Relaxed surfaces of LaMg (Pm-3m)

Miller indices refer to the conventional cell with roughly a = 4.0 Å. A slab's termination, or an adsorbate's site, needn't be the most stable one. Unless it was free, the lattice is the bulk crystal's, which may come from another functional.

A (110) slab (6 La and 6 Mg atoms), relaxed in r2SCAN:
12
Lattice="3.9797 0 0 0 5.6281 0 0 0 29.7102" pbc="T T F"
La 0 2.814 7.818
Mg 1.99 0 7.987
Mg 1.99 2.814 10.505
La 0 0 10.775
La 0 2.814 13.327
Mg 1.99 0 13.571
Mg 1.99 2.814 16.139
La 0 0 16.383
La 0 2.814 18.936
Mg 1.99 0 19.205
Mg 1.99 2.814 21.723
La 0 0 21.892

A (100) slab (4 La and 4 Mg atoms), relaxed in r2SCAN with the first 4 atoms held:
8
Lattice="3.9797 0 0 0 3.9797 0 0 0 29.5688" pbc="T T F"
La 0 0 11.8
Mg 1.99 1.99 13.789
La 0 0 15.779
Mg 1.99 1.99 17.769
La 0 0 7.975
Mg 1.99 1.99 9.842
La 0 0 19.769
Mg 1.99 1.99 21.829

A (210) slab (18 La and 18 Mg atoms), relaxed in r2SCAN:
36
Lattice="3.9797 0 0 0 17.7976 0 0 0 31.6578" pbc="T T F"
La 0 17.698 8.072
Mg 1.99 2.61 8.709
Mg 1.99 11.13 8.778
La 0 5.33 9.7
La 0 14.066 9.688
Mg 1.99 8.207 10.419
Mg 1.99 16.727 10.561
La 0 1.694 11.354
La 0 10.82 11.465
Mg 1.99 4.358 12.242
Mg 1.99 13.466 12.351
La 0 7.071 13.102
La 0 16.068 13.216
Mg 1.99 0.943 14.027
Mg 1.99 9.731 14.079
La 0 3.587 14.904
La 0 12.439 14.986
Mg 1.99 6.229 15.829
Mg 1.99 15.128 15.829
La 0 0.02 16.671
La 0 8.871 16.754
Mg 1.99 2.727 17.578
Mg 1.99 11.515 17.631
La 0 14.188 18.441
La 0 5.387 18.556
Mg 1.99 16.79 19.307
Mg 1.99 8.101 19.416
La 0 1.639 20.193
La 0 10.765 20.304
Mg 1.99 13.529 21.097
Mg 1.99 4.251 21.239
La 0 7.128 21.958
La 0 16.189 21.97
Mg 1.99 1.328 22.88
Mg 1.99 9.848 22.948
La 0 12.558 23.586
